Relaxed point defects in VReSi4 (C2/m)

Each is one defect in a periodic cell, named by the atoms that it adds and removes. Nearby atoms may have rearranged, and its site needn't be the most stable one. Unless it was free, the lattice is the bulk crystal's, which may come from another functional.

One interstitial H atom (HRe3Si12V3), relaxed in r2SCAN with the lattice free:
19
Lattice="0 9.4663 0 -4.1467 -14.1995 0.0133 5.8676 28.399 5.8568" pbc="T T T"
H -3.433 -9.473 0.324
Si -1.8 -4.74 0.931
Si -1.759 -1.596 0.928
Si -1.759 1.583 0.928
Si 0.558 7.883 1.878
Si 0.558 11.037 1.878
Si 0.551 14.193 2.026
Re -1.226 -0.006 2.926
Re -1.217 3.154 2.929
Re -1.217 6.299 2.929
Si 1.131 9.46 3.944
Si 1.164 12.577 3.972
Si 1.164 15.809 3.972
Si 3.568 28.393 4.822
Si 3.477 22.088 4.92
Si 3.477 25.231 4.92
V 5.858 31.552 5.849
V 5.858 34.699 5.849
V 1.71 14.193 5.85
